Relaxed structures from a DFT study of the intrinsic stacking fault on (111) in a random zinc-blende Ga0.25Al0.75Sb alloy

They can include metastable forms and reference structures, such as a clean host or a free molecule. Learned potentials proposed many of the starting structures, and made any amorphous part.

The alloy (54 Al, 18 Ga and 72 Sb atoms), relaxed in r2SCAN:
144
Lattice="13.0839 -7.554 0 0 15.108 0 2.1806 1.259 21.3993" pbc="T T T"
Al 8.719 -2.517 0.428
Al 13.091 -2.518 0.431
Ga 2.185 1.256 0.429
Al 6.533 1.261 0.439
Al 10.905 1.26 0.431
Ga 4.361 5.037 0.443
Al 8.716 5.043 0.438
Al 13.095 5.04 0.433
Al 2.19 8.809 0.434
Al 6.535 8.811 0.441
Al 10.911 8.817 0.426
Ga 4.36 12.589 0.438
Sb 8.726 -2.52 3.101
Sb 13.094 -2.51 3.106
Sb 2.181 1.254 3.091
Sb 6.539 1.256 3.109
Sb 10.902 1.263 3.104
Sb 4.363 5.044 3.104
Sb 8.71 5.045 3.11
Sb 13.082 5.037 3.106
Sb 2.187 8.81 3.109
Sb 6.535 8.809 3.114
Sb 10.907 8.816 3.1
Sb 4.361 12.574 3.099
Al 13.091 -5.034 3.998
Al 6.539 -1.269 3.998
Al 10.906 -1.256 4.001
Al 4.355 2.518 3.995
Al 8.717 2.524 4.005
Al 13.087 2.517 4.003
Ga 2.19 6.3 3.992
Ga 6.533 6.299 4.001
Al 10.897 6.298 4.004
Ga 4.361 10.065 3.998
Al 8.722 10.07 4
Al 2.185 13.845 3.998
Sb 13.094 -5.046 6.684
Sb 6.536 -1.265 6.683
Sb 10.899 -1.259 6.683
Sb 4.35 2.511 6.681
Sb 8.715 2.523 6.689
Sb 13.083 2.521 6.684
Sb 2.185 6.299 6.667
Sb 6.546 6.291 6.676
Sb 10.897 6.291 6.688
Sb 4.366 10.085 6.674
Sb 8.731 10.076 6.682
Sb 2.188 13.853 6.687
Al 8.718 -2.518 7.589
Al 13.087 -2.518 7.574
Ga 2.183 1.254 7.585
Al 6.532 1.254 7.584
Al 10.901 1.26 7.586
Al 4.361 5.031 7.573
Ga 8.719 5.037 7.577
Al 13.086 5.039 7.585
Al 2.186 8.819 7.571
Al 6.55 8.818 7.574
Al 10.904 8.81 7.586
Ga 4.363 12.594 7.58
Sb 8.72 -2.516 10.277
Sb 13.073 -2.508 10.259
Sb 6.538 1.241 10.268
Sb 10.905 1.243 10.27
Sb 2.171 1.264 10.256
Sb 4.361 5.034 10.258
Sb 8.722 5.028 10.251
Sb 13.085 5.035 10.266
Sb 2.191 8.817 10.258
Sb 6.56 8.821 10.262
Sb 10.888 8.822 10.269
Sb 4.373 12.595 10.253
Al 8.721 2.506 11.149
Al 6.545 6.297 11.147
Al 2.188 13.853 11.148
Al 13.071 -5.026 11.152
Ga 6.541 -1.268 11.164
Ga 10.897 -1.267 11.164
Al 4.358 2.51 11.153
Al 13.086 2.511 11.155
Al 2.178 6.297 11.151
Al 10.898 6.297 11.151
Al 4.377 10.077 11.15
Ga 8.723 10.086 11.17
Sb 13.072 -5.029 13.825
Sb 6.528 -1.263 13.824
Sb 10.904 -1.266 13.823
Sb 4.354 2.506 13.827
Sb 8.723 2.516 13.821
Sb 13.09 2.517 13.828
Sb 2.187 6.293 13.822
Sb 6.543 6.292 13.821
Sb 10.906 6.296 13.824
Sb 4.374 10.078 13.823
Sb 8.722 10.084 13.828
Sb 2.187 13.855 13.824
Ga 10.899 -3.772 14.711
Ga 4.358 -0.004 14.713
Al 8.717 -0.006 14.707
Al 13.09 -0.006 14.715
Al 2.173 3.773 14.721
Al 6.538 3.769 14.713
Al 10.904 3.776 14.715
Al 4.364 7.558 14.714
Al 8.723 7.557 14.711
Al 13.087 7.561 14.716
Al 2.19 11.333 14.718
Ga 6.544 11.336 14.707
Sb 10.91 -3.768 17.376
Sb 4.348 0.001 17.374
Sb 8.718 0.001 17.381
Sb 13.09 -0.009 17.39
Sb 2.173 3.772 17.394
Sb 6.537 3.776 17.385
Sb 10.902 3.778 17.387
Sb 4.351 7.553 17.387
Sb 8.724 7.557 17.382
Sb 13.093 7.556 17.389
Sb 2.179 11.317 17.391
Sb 6.542 11.331 17.37
Al 8.721 -2.516 18.268
Ga 13.086 -2.52 18.27
Ga 2.182 1.262 18.272
Al 6.531 1.256 18.274
Al 10.905 1.256 18.274
Al 4.357 5.034 18.283
Al 8.717 5.038 18.277
Al 13.086 5.034 18.279
Ga 2.178 8.806 18.274
Al 6.537 8.812 18.269
Al 10.909 8.82 18.27
Al 4.36 12.588 18.269
Sb 8.712 -2.516 20.944
Sb 13.085 -2.514 20.933
Sb 2.194 1.265 20.934
Sb 10.899 1.264 20.944
Sb 13.085 5.043 20.95
Sb 2.186 8.815 20.936
Sb 6.545 8.802 20.942
Sb 10.905 8.821 20.943
Sb 4.375 12.591 20.944
Sb 6.535 1.251 20.95
Sb 4.375 5.031 20.955
Sb 8.713 5.042 20.95

The alloy (54 Al, 18 Ga and 72 Sb atoms), relaxed in r2SCAN:
144
Lattice="13.0839 -7.554 0 0 15.108 0 -2.1806 1.259 21.3992" pbc="T T T"
Al 10.908 -6.291 0.424
Al 8.716 -2.518 0.431
Ga 2.183 1.257 0.432
Al 6.529 1.261 0.438
Al 10.903 1.26 0.431
Al 0.005 5.036 0.431
Ga 4.357 5.038 0.441
Al 8.713 5.044 0.44
Al 2.186 8.809 0.435
Al 6.533 8.811 0.44
Al 0.007 12.594 0.431
Ga 4.357 12.59 0.437
Sb 10.907 -6.292 3.099
Sb 8.728 -2.522 3.104
Sb 2.182 1.255 3.095
Sb 6.539 1.257 3.107
Sb 10.906 1.262 3.104
Sb 0.013 5.044 3.106
Sb 4.362 5.044 3.102
Sb 8.711 5.047 3.113
Sb 2.186 8.808 3.11
Sb 6.538 8.808 3.113
Sb -0.003 12.589 3.103
Sb 4.361 12.575 3.097
Al 6.541 -1.267 3.996
Al 10.909 -1.256 4.002
Al 0.004 2.52 3.998
Al 4.358 2.522 3.998
Al 8.719 2.522 4.001
Ga 2.193 6.298 3.998
Ga 6.529 6.298 4.001
Al 10.902 6.301 4.005
Al 0.004 10.073 4.006
Ga 4.361 10.063 3.991
Al 8.724 10.067 4.005
Al 2.18 13.842 3.994
Sb 6.538 -1.262 6.68
Sb 10.907 -1.255 6.684
Sb -0.008 2.51 6.683
Sb 4.353 2.524 6.685
Sb 8.722 2.517 6.683
Sb 2.188 6.293 6.673
Sb 6.534 6.29 6.675
Sb 10.911 6.3 6.691
Sb 0.003 10.086 6.689
Sb 4.366 10.077 6.666
Sb 8.734 10.063 6.688
Sb 2.176 13.845 6.681
Al 8.724 -2.519 7.582
Al 2.173 1.254 7.586
Al 6.538 1.259 7.582
Al 10.907 1.266 7.584
Al 0.004 5.031 7.576
Ga 4.36 5.038 7.572
Al 8.722 5.037 7.579
Al 2.191 8.818 7.574
Al 6.539 8.811 7.575
Ga 10.907 8.808 7.586
Ga 0.003 12.599 7.586
Al 4.356 12.588 7.583
Sb 4.361 5.029 10.247
Sb 10.894 -6.289 10.257
Sb 8.709 -2.509 10.264
Sb 2.178 1.24 10.269
Sb 6.542 1.242 10.267
Sb 10.911 1.263 10.266
Sb 0.002 5.034 10.26
Sb 8.72 5.036 10.262
Sb 2.2 8.821 10.261
Sb 6.524 8.821 10.262
Sb 0.012 12.597 10.257
Sb 4.358 12.59 10.273
Al 4.36 2.507 11.148
Al 2.186 6.298 11.148
Al 6.535 6.299 11.149
Al 10.908 6.299 11.148
Al 8.707 -5.029 11.151
Ga 6.533 -1.268 11.164
Al 10.9 -1.259 11.153
Al -0.002 2.51 11.155
Al 8.721 2.513 11.156
Al 0.016 10.078 11.151
Ga 4.362 10.085 11.169
Ga 2.182 13.84 11.164
Sb 8.709 -5.03 13.824
Sb 6.541 -1.266 13.823
Sb 10.909 -1.262 13.824
Sb -0.007 2.505 13.828
Sb 4.361 2.517 13.82
Sb 8.727 2.518 13.828
Sb 2.182 6.292 13.821
Sb 6.544 6.296 13.823
Sb 10.908 6.301 13.823
Sb 0.013 10.078 13.824
Sb 4.362 10.084 13.827
Sb 2.168 13.845 13.825
Ga 6.538 -3.771 14.712
Al 10.895 -3.782 14.72
Al 4.356 -0.005 14.708
Al 8.728 -0.006 14.714
Al 2.177 3.77 14.713
Al 6.542 3.777 14.715
Al 10.913 3.779 14.717
Al 0.003 7.558 14.715
Al 4.362 7.557 14.711
Al 8.726 7.561 14.717
Ga 2.184 11.336 14.707
Ga -0.003 15.103 14.713
Sb 6.552 -3.768 17.376
Sb 10.899 -3.782 17.394
Sb 4.361 0.001 17.382
Sb 8.732 -0.009 17.389
Sb 2.179 3.776 17.385
Sb 6.544 3.778 17.388
Sb 10.905 3.763 17.39
Sb -0.006 7.553 17.387
Sb 4.366 7.557 17.381
Sb 8.736 7.556 17.389
Sb 2.185 11.331 17.37
Sb -0.01 15.108 17.374
Ga 10.907 -6.291 18.273
Al 4.363 -2.516 18.268
Ga 8.728 -2.52 18.27
Al 2.172 1.256 18.274
Al 6.547 1.256 18.275
Ga 10.903 1.251 18.273
Al -0.002 5.033 18.283
Al 4.358 5.039 18.277
Al 8.728 5.034 18.278
Al 2.178 8.812 18.269
Al 6.551 8.819 18.269
Al 0.002 12.587 18.269
Sb 10.914 -6.289 20.935
Sb 8.72 -2.514 20.933
Sb 2.169 1.251 20.95
Sb 6.534 1.263 20.946
Sb 10.904 1.261 20.935
Sb 8.719 5.042 20.949
Sb 2.179 8.803 20.942
Sb 6.54 8.821 20.942
Sb 0.01 12.591 20.944
Sb 4.348 12.592 20.944
Sb 0.01 5.03 20.955
Sb 4.349 5.042 20.951

The alloy (54 Al, 18 Ga and 72 Sb atoms), relaxed in r2SCAN:
144
Lattice="13.0839 -7.554 0 0 15.108 0 0 -2.518 21.3991" pbc="T T T"
Al 10.909 -6.294 0.426
Ga 4.359 -2.521 0.44
Al 8.717 -2.52 0.43
Ga 2.184 1.254 0.431
Al 6.531 1.258 0.437
Al 10.904 1.258 0.433
Al 0.006 5.034 0.43
Ga 4.359 5.035 0.442
Al 8.715 5.04 0.438
Al 2.188 8.806 0.434
Al 6.534 8.809 0.438
Al 0.009 12.591 0.43
Sb 10.906 -6.291 3.101
Sb 4.362 -2.534 3.102
Sb 8.727 -2.519 3.103
Sb 2.182 1.255 3.094
Sb 6.539 1.257 3.107
Sb 10.905 1.264 3.107
Sb 0.012 5.047 3.105
Sb 4.36 5.045 3.104
Sb 8.711 5.045 3.11
Sb 13.081 5.035 3.102
Sb 2.185 8.81 3.108
Sb 6.535 8.811 3.11
Al 8.72 -5.038 4.001
Al 2.18 -1.266 3.995
Al 6.541 -1.265 4.001
Al 10.908 -1.255 4.002
Al 0.007 2.524 3.995
Al 4.36 2.52 3.997
Al 8.717 2.522 4.004
Ga 2.191 6.303 3.998
Ga 6.531 6.301 3.993
Al 10.901 6.297 4.003
Al 0.006 10.073 4.008
Ga 4.358 10.061 3.996
Sb 8.722 -5.037 6.683
Sb 2.172 -1.265 6.682
Sb 6.537 -1.255 6.687
Sb 10.903 -1.257 6.684
Sb 0.006 2.521 6.68
Sb 4.365 2.515 6.683
Sb 8.714 2.512 6.688
Sb 2.186 6.308 6.673
Sb 6.545 6.297 6.668
Sb 10.912 6.287 6.687
Sb 0.006 10.077 6.692
Sb 4.356 10.069 6.671
Al 10.907 -6.296 7.581
Al 4.353 -2.523 7.582
Al 8.721 -2.518 7.586
Al 2.182 1.254 7.582
Ga 6.539 1.257 7.581
Al 10.904 1.261 7.586
Al 0.006 5.043 7.576
Al 4.369 5.042 7.575
Al 8.719 5.035 7.579
Ga 2.186 8.82 7.573
Al 6.537 8.811 7.577
Ga 0.003 12.587 7.585
Sb 2.194 8.82 10.248
Sb 10.891 -6.286 10.264
Sb 4.359 -2.539 10.266
Sb 8.725 -2.535 10.27
Sb 6.541 1.25 10.253
Sb 2.18 1.255 10.264
Sb 10.903 1.258 10.267
Sb 0.011 5.041 10.261
Sb 4.379 5.046 10.262
Sb 8.704 5.045 10.265
Sb 13.074 5.041 10.256
Sb 6.539 8.814 10.27
Al 6.54 -1.273 11.149
Al 4.365 2.521 11.148
Al 0.008 10.075 11.147
Ga 8.714 -5.046 11.163
Al 13.08 -5.034 11.153
Al 2.179 -1.27 11.154
Al 10.905 -1.266 11.157
Al 8.717 2.521 11.15
Al 2.196 6.303 11.15
Ga 6.541 6.31 11.169
Al 10.888 6.302 11.152
Ga 4.362 10.061 11.162
Sb 8.722 -5.043 13.822
Sb 2.174 -1.272 13.828
Sb 6.542 -1.262 13.821
Sb 10.909 -1.261 13.829
Sb 0.006 2.515 13.824
Sb 4.362 2.515 13.822
Sb 8.725 2.519 13.823
Sb 2.193 6.301 13.824
Sb 6.542 6.307 13.827
Sb 10.891 6.301 13.824
Sb 0.007 10.077 13.823
Sb 4.348 10.067 13.823
Al 13.076 -7.558 14.72
Al 6.536 -3.783 14.708
Al 10.908 -3.784 14.715
Al 4.357 -0.008 14.713
Al 8.723 -0.001 14.715
Al 2.184 3.781 14.715
Al 6.542 3.78 14.711
Al 10.907 3.784 14.716
Al 0.01 7.556 14.718
Ga 4.364 7.56 14.707
Ga 8.719 7.56 14.711
Ga 2.177 11.326 14.713
Sb 13.078 -7.556 17.393
Sb 6.539 -3.773 17.382
Sb 10.911 -3.783 17.389
Sb 4.358 0.002 17.385
Sb 8.722 0.004 17.387
Sb 2.172 3.779 17.387
Sb 6.545 3.784 17.381
Sb 10.915 3.782 17.389
Sb 0 7.544 17.391
Sb 4.364 7.558 17.37
Sb 8.731 7.566 17.376
Sb 2.169 11.335 17.375
Ga 10.907 -6.295 18.271
Al 4.351 -2.519 18.274
Al 8.726 -2.519 18.275
Ga 13.082 -2.523 18.273
Al 2.177 1.259 18.283
Al 6.537 1.264 18.277
Al 10.907 1.26 18.277
Al 4.358 5.037 18.269
Al 8.73 5.045 18.269
Al 2.182 8.813 18.269
Al 6.542 8.817 18.268
Ga 0.003 12.596 18.272
Sb 10.903 -6.295 20.934
Sb 8.717 -2.516 20.945
Sb 10.902 1.262 20.948
Sb 0.003 5.035 20.935
Sb 4.362 5.022 20.942
Sb 8.723 5.041 20.942
Sb 2.193 8.811 20.945
Sb 6.53 8.813 20.944
Sb 0.012 12.593 20.935
Sb 4.351 -2.53 20.951
Sb 2.192 1.25 20.955
Sb 6.53 1.262 20.95

The alloy (54 Al, 18 Ga and 72 Sb atoms), relaxed in r2SCAN:
144
Lattice="13.0839 -7.554 0 0 15.108 0 -2.1806 1.259 21.3989" pbc="T T T"
Al 10.911 -6.292 0.427
Al 8.719 -2.519 0.432
Ga 2.186 1.254 0.436
Al 6.533 1.26 0.439
Al 10.905 1.259 0.437
Al 0.007 5.033 0.435
Ga 4.36 5.035 0.445
Al 8.716 5.042 0.442
Al 2.189 8.807 0.437
Al 6.534 8.809 0.447
Al 0.011 12.592 0.431
Ga 4.358 12.588 0.443
Sb 10.903 -6.288 3.101
Sb 8.725 -2.519 3.105
Sb 2.182 1.255 3.099
Sb 6.539 1.258 3.108
Sb 10.903 1.265 3.112
Sb 0.009 5.044 3.111
Sb 4.36 5.045 3.106
Sb 8.709 5.049 3.115
Sb 2.184 8.809 3.111
Sb 6.53 8.809 3.121
Sb -0.004 12.591 3.103
Sb 4.358 12.575 3.104
Al 6.539 -1.265 3.993
Al 10.906 -1.256 4
Al 0.005 2.518 3.995
Al 4.361 2.522 3.994
Al 8.716 2.526 4.001
Ga 2.189 6.299 3.992
Ga 6.529 6.297 4.001
Al 10.901 6.302 3.999
Al 0.006 10.074 4.003
Ga 4.354 10.065 3.997
Al 8.717 10.07 4
Al 2.178 13.842 3.994
Sb 6.538 -1.26 6.666
Sb 10.902 -1.258 6.671
Sb 0.007 2.503 6.669
Sb 4.369 2.517 6.669
Sb 8.72 2.524 6.673
Sb 2.18 6.291 6.655
Sb 6.54 6.291 6.662
Sb 10.915 6.302 6.671
Sb 0.009 10.08 6.674
Sb 4.352 10.078 6.66
Sb 8.718 10.072 6.67
Sb 2.18 13.845 6.671
Al 10.907 -3.784 7.563
Al 4.361 -0.004 7.573
Al 8.715 0.001 7.568
Al 2.185 3.774 7.56
Ga 6.541 3.78 7.554
Al 10.907 3.784 7.567
Al 0.004 7.556 7.558
Al 4.356 7.557 7.556
Al 8.726 7.551 7.561
Ga 2.184 11.336 7.564
Al 6.533 11.333 7.564
Ga 0.009 15.099 7.565
Sb 10.903 -3.784 10.246
Sb 0.016 -0.01 10.239
Sb 2.183 3.781 10.244
Sb 6.539 3.783 10.23
Sb 10.904 3.774 10.248
Sb -0.002 7.554 10.241
Sb 4.36 7.576 10.245
Sb 8.727 7.556 10.244
Sb 2.19 11.335 10.241
Sb 6.532 -3.772 10.251
Sb 4.361 -0.011 10.258
Sb 8.705 -0.011 10.251
Al 8.715 -5.033 11.147
Al 10.898 -1.263 11.141
Al 0.006 2.51 11.141
Al 4.363 2.515 11.139
Al 8.715 2.515 11.139
Al 2.183 6.303 11.145
Al 6.54 6.303 11.137
Al 10.913 6.295 11.143
Al 0.009 10.074 11.142
Ga 2.186 13.84 11.145
Ga 6.532 -1.269 11.155
Ga 4.36 10.09 11.15
Sb 8.707 -5.028 13.83
Sb 6.54 -1.268 13.826
Sb 10.908 -1.264 13.824
Sb -0.004 2.502 13.827
Sb 4.364 2.516 13.822
Sb 8.725 2.519 13.824
Sb 2.179 6.293 13.827
Sb 6.546 6.299 13.822
Sb 10.911 6.302 13.828
Sb 0.013 10.076 13.826
Sb 4.359 10.087 13.824
Sb 2.169 13.843 13.821
Ga 6.535 -3.772 14.72
Al 10.897 -3.784 14.722
Al 4.355 -0.006 14.711
Al 8.727 -0.005 14.715
Al 2.178 3.769 14.717
Al 6.543 3.779 14.718
Al 10.911 3.778 14.719
Al 0 7.557 14.721
Al 4.361 7.559 14.711
Al 8.727 7.561 14.722
Ga 2.183 11.337 14.713
Ga 0 15.101 14.72
Sb 6.549 -3.767 17.383
Sb 10.898 -3.781 17.395
Sb 4.358 0.002 17.385
Sb 8.73 -0.007 17.39
Sb 2.177 3.777 17.388
Sb 6.542 3.78 17.39
Sb 10.902 3.763 17.392
Sb -0.01 7.554 17.393
Sb 4.364 7.56 17.382
Sb 8.733 7.558 17.394
Sb 2.183 11.332 17.375
Sb -0.01 15.11 17.379
Ga 10.906 -6.29 18.275
Al 4.361 -2.515 18.274
Ga 8.728 -2.519 18.272
Al 2.172 1.257 18.278
Al 6.546 1.257 18.277
Ga 10.901 1.252 18.278
Al -0.003 5.033 18.287
Al 4.357 5.041 18.279
Al 8.726 5.035 18.281
Al 2.177 8.812 18.272
Al 6.549 8.82 18.275
Al 0 12.587 18.271
Sb 10.918 -6.29 20.937
Sb 8.724 -2.516 20.934
Sb 6.539 1.261 20.947
Sb 10.907 1.258 20.94
Sb 2.183 8.8 20.945
Sb 6.542 8.819 20.948
Sb 0.014 12.588 20.946
Sb 2.173 1.248 20.954
Sb 0.013 5.027 20.959
Sb 4.353 5.041 20.952
Sb 8.723 5.04 20.951
Sb 4.35 12.59 20.951

The alloy (54 Al, 18 Ga and 72 Sb atoms), relaxed in r2SCAN:
144
Lattice="13.0839 -7.554 0 0 15.108 0 0 -2.518 21.3989" pbc="T T T"
Al 10.909 -6.29 0.426
Ga 4.357 -2.517 0.443
Al 8.718 -2.516 0.432
Ga 2.185 1.257 0.437
Al 6.532 1.262 0.439
Al 10.904 1.261 0.437
Al 0.006 5.036 0.435
Ga 4.359 5.037 0.444
Al 8.715 5.044 0.441
Al 2.187 8.809 0.436
Al 6.533 8.811 0.447
Al 0.009 12.595 0.432
Sb 10.905 -6.292 3.101
Sb 4.361 -2.536 3.104
Sb 8.727 -2.523 3.105
Sb 2.184 1.252 3.1
Sb 6.541 1.254 3.109
Sb 10.904 1.261 3.113
Sb 0.011 5.041 3.11
Sb 4.362 5.043 3.105
Sb 8.711 5.045 3.114
Sb 13.081 5.034 3.103
Sb 2.186 8.806 3.111
Sb 6.532 8.805 3.121
Al 8.719 -5.041 3.999
Al 2.179 -1.268 3.995
Al 6.541 -1.269 3.995
Al 10.908 -1.259 4
Al 0.006 2.516 3.996
Al 4.363 2.521 3.994
Al 8.716 2.524 4.002
Ga 2.19 6.297 3.992
Ga 6.531 6.294 4
Al 10.902 6.3 3.999
Al 0.007 10.071 4.002
Ga 4.356 10.062 3.997
Sb 8.719 -5.037 6.669
Sb 2.178 -1.263 6.671
Sb 6.54 -1.263 6.668
Sb 10.903 -1.259 6.671
Sb 0.005 2.506 6.669
Sb 4.37 2.522 6.668
Sb 8.717 2.528 6.674
Sb 2.181 6.293 6.655
Sb 6.541 6.292 6.661
Sb 10.911 6.303 6.671
Sb 0.006 10.079 6.673
Sb 4.353 10.077 6.659
Al 6.536 -3.781 7.567
Al 10.903 -3.784 7.567
Ga 0.004 -0.006 7.561
Al 4.361 0.001 7.566
Al 8.718 0.004 7.564
Al 2.184 3.776 7.559
Ga 6.541 3.786 7.562
Al 10.906 3.785 7.567
Al 0.004 7.556 7.559
Al 4.359 7.555 7.556
Al 8.722 7.553 7.565
Ga 2.183 11.332 7.559
Sb 0.001 -0.006 10.234
Sb 4.366 0.003 10.247
Sb 8.719 0.002 10.246
Sb 2.177 3.782 10.242
Sb 6.542 3.8 10.239
Sb 10.909 3.781 10.247
Sb 0.002 7.548 10.244
Sb 4.369 7.56 10.247
Sb 2.197 11.321 10.235
Sb 6.539 -3.789 10.255
Sb 10.886 -3.788 10.25
Sb 8.713 7.558 10.251
Al 13.08 -5.041 11.137
Al 2.185 -1.267 11.136
Al 6.542 -1.265 11.147
Al 10.9 -1.264 11.144
Al 4.363 2.528 11.139
Al 8.721 2.527 11.139
Al 2.189 6.3 11.148
Ga 6.541 6.311 11.149
Al 10.898 6.301 11.144
Al 0.011 10.07 11.141
Ga 4.364 10.065 11.15
Ga 8.711 -5.045 11.152
Sb 8.721 -5.045 13.824
Sb 2.176 -1.275 13.824
Sb 6.543 -1.263 13.827
Sb 10.907 -1.261 13.827
Sb 0.007 2.511 13.821
Sb 4.362 2.517 13.824
Sb 8.726 2.523 13.823
Sb 2.193 6.299 13.83
Sb 6.541 6.311 13.824
Sb 10.89 6.304 13.828
Sb 0.007 10.077 13.827
Sb 4.348 10.067 13.824
Al 13.079 -7.561 14.722
Al 6.536 -3.786 14.714
Al 10.909 -3.786 14.715
Al 4.357 -0.007 14.715
Al 8.724 0.002 14.717
Al 2.182 3.778 14.72
Al 6.542 3.784 14.712
Al 10.908 3.785 14.721
Al 0.008 7.555 14.722
Ga 4.364 7.56 14.713
Ga 8.717 7.559 14.719
Ga 2.178 11.325 14.719
Sb 13.079 -7.558 17.395
Sb 6.539 -3.776 17.387
Sb 10.911 -3.785 17.389
Sb 4.358 0 17.387
Sb 8.723 0.002 17.39
Sb 2.171 3.775 17.393
Sb 6.545 3.782 17.383
Sb 10.915 3.78 17.393
Sb -0.001 7.54 17.394
Sb 4.364 7.555 17.375
Sb 8.73 7.564 17.382
Sb 2.17 11.333 17.379
Ga 10.908 -6.296 18.272
Al 4.352 -2.52 18.278
Al 8.727 -2.52 18.277
Ga 13.081 -2.525 18.278
Al 2.178 1.256 18.288
Al 6.537 1.263 18.278
Al 10.907 1.258 18.281
Al 4.357 5.035 18.272
Al 8.73 5.043 18.274
Al 2.181 8.811 18.272
Al 6.542 8.815 18.275
Ga 0.003 12.595 18.276
Sb 10.902 -6.29 20.934
Sb 8.718 -2.512 20.947
Sb 0.002 5.038 20.94
Sb 4.362 5.026 20.945
Sb 8.721 5.046 20.947
Sb 2.193 8.815 20.947
Sb 0.013 12.598 20.937
Sb 4.352 -2.525 20.953
Sb 2.192 1.253 20.959
Sb 6.531 1.266 20.952
Sb 10.902 1.266 20.952
Sb 6.529 8.816 20.951

The alloy (54 Al, 18 Ga and 72 Sb atoms), relaxed in r2SCAN:
144
Lattice="13.0839 -7.554 0 0 15.108 0 2.1806 1.259 21.3992" pbc="T T T"
Al 8.716 -2.519 0.432
Al 13.088 -2.521 0.434
Ga 2.184 1.255 0.436
Al 6.53 1.26 0.438
Al 10.903 1.259 0.437
Ga 4.358 5.035 0.445
Al 8.714 5.042 0.442
Al 13.091 5.038 0.432
Al 2.186 8.807 0.437
Al 6.531 8.809 0.447
Al 10.908 8.816 0.426
Ga 4.356 12.588 0.443
Sb 8.729 -2.52 3.105
Sb 13.096 -2.51 3.109
Sb 2.185 1.256 3.099
Sb 6.543 1.258 3.107
Sb 10.906 1.265 3.112
Sb 4.364 5.046 3.106
Sb 8.713 5.048 3.115
Sb 13.083 5.037 3.104
Sb 2.189 8.809 3.111
Sb 6.534 8.809 3.121
Sb 10.907 8.819 3.1
Sb 4.363 12.575 3.104
Al 13.091 -5.035 3.996
Al 6.543 -1.265 3.993
Al 10.909 -1.256 4
Al 4.364 2.523 3.993
Al 8.718 2.525 4.002
Al 13.092 2.519 4.002
Ga 2.19 6.299 3.991
Ga 6.533 6.297 4
Al 10.903 6.302 3.999
Ga 4.359 10.066 3.998
Al 8.721 10.07 3.999
Al 2.181 13.843 3.994
Sb 13.086 -5.048 6.67
Sb 6.54 -1.261 6.666
Sb 10.9 -1.259 6.671
Sb 4.368 2.519 6.667
Sb 8.718 2.522 6.675
Sb 13.088 2.522 6.673
Sb 2.176 6.291 6.654
Sb 6.543 6.291 6.662
Sb 10.911 6.303 6.672
Sb 4.354 10.079 6.661
Sb 8.72 10.072 6.669
Sb 2.179 13.847 6.671
Al 4.355 7.553 7.549
Al 10.903 -3.781 7.568
Al 4.364 -0.002 7.569
Al 8.717 -0.001 7.572
Al 13.084 -0.001 7.562
Al 2.183 3.774 7.56
Ga 6.54 3.78 7.555
Al 10.905 3.784 7.567
Ga 13.089 7.549 7.561
Al 8.725 7.555 7.566
Ga 2.179 11.334 7.556
Al 6.54 11.333 7.566
Sb 13.069 -0.012 10.247
Sb 2.181 3.774 10.243
Sb 6.543 3.782 10.231
Sb 10.901 3.78 10.247
Sb 4.356 7.557 10.236
Sb 13.09 7.556 10.235
Sb 2.183 11.326 10.232
Sb 10.894 -3.773 10.253
Sb 4.379 -0.009 10.251
Sb 8.72 -0.013 10.258
Sb 8.722 7.575 10.252
Sb 6.55 11.336 10.254
Al 13.079 -5.034 11.143
Al 4.367 2.514 11.141
Al 8.72 2.515 11.139
Al 13.083 2.513 11.138
Al 2.176 6.293 11.142
Al 6.541 6.303 11.137
Al 10.906 6.304 11.14
Al 4.367 10.075 11.142
Al 2.19 13.845 11.137
Ga 6.548 -1.267 11.158
Ga 10.893 -1.268 11.152
Ga 8.723 10.088 11.156
Sb 13.07 -5.03 13.827
Sb 6.53 -1.264 13.83
Sb 10.901 -1.268 13.824
Sb 4.359 2.505 13.826
Sb 8.722 2.517 13.822
Sb 13.089 2.517 13.823
Sb 2.186 6.291 13.825
Sb 6.541 6.293 13.823
Sb 10.911 6.3 13.825
Sb 4.373 10.076 13.826
Sb 8.722 10.087 13.828
Sb 2.187 13.852 13.824
Ga 10.899 -3.772 14.719
Ga 4.357 -0.005 14.717
Al 8.717 -0.005 14.714
Al 13.088 -0.007 14.716
Al 2.175 3.77 14.722
Al 6.539 3.771 14.718
Al 10.905 3.778 14.715
Al 4.362 7.556 14.721
Al 8.724 7.558 14.71
Al 13.091 7.562 14.723
Al 2.189 11.332 14.722
Ga 6.544 11.335 14.714
Sb 10.912 -3.766 17.382
Sb 4.35 0.002 17.378
Sb 8.721 0.002 17.387
Sb 13.092 -0.007 17.391
Sb 2.176 3.773 17.395
Sb 6.539 3.778 17.389
Sb 10.904 3.779 17.388
Sb 4.352 7.553 17.393
Sb 8.725 7.559 17.381
Sb 13.096 7.558 17.395
Sb 2.18 11.317 17.394
Sb 6.544 11.332 17.376
Al 8.722 -2.515 18.274
Ga 13.089 -2.519 18.272
Ga 2.184 1.264 18.277
Al 6.532 1.256 18.277
Al 10.908 1.258 18.278
Al 4.358 5.033 18.287
Al 8.719 5.04 18.279
Al 13.087 5.035 18.281
Ga 2.178 8.806 18.278
Al 6.539 8.811 18.273
Al 10.91 8.82 18.274
Al 4.361 12.588 18.272
Sb 13.081 -2.516 20.935
Sb 2.191 1.264 20.938
Sb 10.897 1.262 20.948
Sb 2.181 8.812 20.94
Sb 6.541 8.8 20.945
Sb 10.899 8.819 20.947
Sb 4.371 12.588 20.947
Sb 8.708 -2.518 20.95
Sb 6.53 1.248 20.953
Sb 4.371 5.027 20.959
Sb 8.71 5.041 20.952
Sb 13.081 5.04 20.951
